Relaxed surfaces of NdRh2Si2 (I4/mmm)

Miller indices refer to the conventional cell with roughly a = 4.0 Å, c = 10.1 Å. A slab's termination, or an adsorbate's site, needn't be the most stable one. Unless it was free, the lattice is the bulk crystal's, which may come from another functional.

A (001) slab (2 Nd, 4 Rh and 4 Si atoms), relaxed in r2SCAN with the first 5 atoms held:
10
Lattice="4.0873 0 0 0 4.0873 0 0 0 24.3953" pbc="T T F"
Nd 0 0 6.678
Si 2.044 2.044 7.744
Rh 2.044 0 9.048
Rh 0 2.044 9.048
Si 0 0 10.309
Nd 2.044 2.044 11.524
Si 0 0 12.906
Rh 2.044 0 14.102
Rh 0 2.044 14.102
Si 2.044 2.044 15.234

A (001) slab (2 Nd, 4 Rh and 4 Si atoms), relaxed in r2SCAN with the first 5 atoms held:
10
Lattice="4.0873 0 0 0 4.0873 0 0 0 24.3953" pbc="T T F"
Si 2.044 2.044 6.677
Rh 2.044 0 7.806
Rh 0 2.044 7.806
Si 0 0 9.031
Nd 2.044 2.044 10.309
Si 0 0 11.546
Rh 2.044 0 12.836
Rh 0 2.044 12.836
Si 2.044 2.044 14.133
Nd 0 0 15.194

A (001) slab with CO added as an adsorbate (1 C, 8 Nd, 1 O, 16 Rh and 16 Si atoms), relaxed in r2SCAN with the first 20 atoms held:
42
Lattice="8.1746 0 0 0 8.1746 0 0 0 24.3953" pbc="T T F"
Si 2.044 2.044 6.677
Si 6.131 2.044 6.677
Si 2.044 6.131 6.677
Si 6.131 6.131 6.677
Rh 2.044 0 7.806
Rh 6.131 0 7.806
Rh 0 2.044 7.806
Rh 4.087 2.044 7.806
Rh 2.044 4.087 7.806
Rh 6.131 4.087 7.806
Rh 0 6.131 7.806
Rh 4.087 6.131 7.806
Si 0 0 9.031
Si 4.087 0 9.031
Si 0 4.087 9.031
Si 4.087 4.087 9.031
Nd 2.044 2.044 10.309
Nd 6.131 2.044 10.309
Nd 2.044 6.131 10.309
Nd 6.131 6.131 10.309
Si 0.032 0.005 11.567
Si 0.032 4.082 11.567
Si 4.057 4.091 11.565
Si 4.057 8.171 11.565
Rh 6.126 0.055 12.773
Rh 4.096 2.044 12.839
Rh 6.126 4.032 12.773
Rh 0.016 6.131 12.826
Rh 4.066 6.131 12.831
Rh 2.045 0.01 12.874
Rh 8.166 2.044 12.863
Rh 2.045 4.078 12.874
Si 6.139 6.131 13.927
Si 2.054 2.044 14.173
Si 6.123 2.044 14.196
Si 2.038 6.131 14.154
Nd 8.09 4.173 15.266
Nd 4.197 4.253 15.346
Nd 4.197 8.009 15.346
Nd 8.09 8.089 15.266
C 6.198 6.131 15.833
O 5.014 6.131 16.569

A (001) slab with CO added as an adsorbate (1 C, 8 Nd, 1 O, 16 Rh and 16 Si atoms), relaxed in r2SCAN with the first 20 atoms held:
42
Lattice="8.1746 0 0 0 8.1746 0 0 0 24.3953" pbc="T T F"
Si 2.044 2.044 6.677
Si 6.131 2.044 6.677
Si 2.044 6.131 6.677
Si 6.131 6.131 6.677
Rh 2.044 0 7.806
Rh 6.131 0 7.806
Rh 0 2.044 7.806
Rh 4.087 2.044 7.806
Rh 2.044 4.087 7.806
Rh 6.131 4.087 7.806
Rh 0 6.131 7.806
Rh 4.087 6.131 7.806
Si 0 0 9.031
Si 4.087 0 9.031
Si 0 4.087 9.031
Si 4.087 4.087 9.031
Nd 2.044 2.044 10.309
Nd 6.131 2.044 10.309
Nd 2.044 6.131 10.309
Nd 6.131 6.131 10.309
Si 0.032 0.032 11.552
Si 4.064 0.005 11.561
Si 0.005 4.064 11.561
Si 4.076 4.076 11.569
Rh 6.139 0.058 12.774
Rh 6.136 4.074 12.846
Rh 0.058 6.139 12.774
Rh 4.074 6.136 12.846
Rh 4.087 2.036 12.859
Rh 8.168 2.046 12.867
Rh 2.036 4.087 12.859
Rh 2.046 8.168 12.867
Si 6.179 6.179 13.894
Si 2.036 2.036 14.164
Si 6.118 2.049 14.184
Si 2.049 6.118 14.184
Nd 4.085 4.085 15.289
Nd 8.018 4.194 15.304
Nd 4.194 8.018 15.304
Nd 8.073 8.073 15.304
C 6.386 6.386 15.883
O 5.546 5.546 16.493
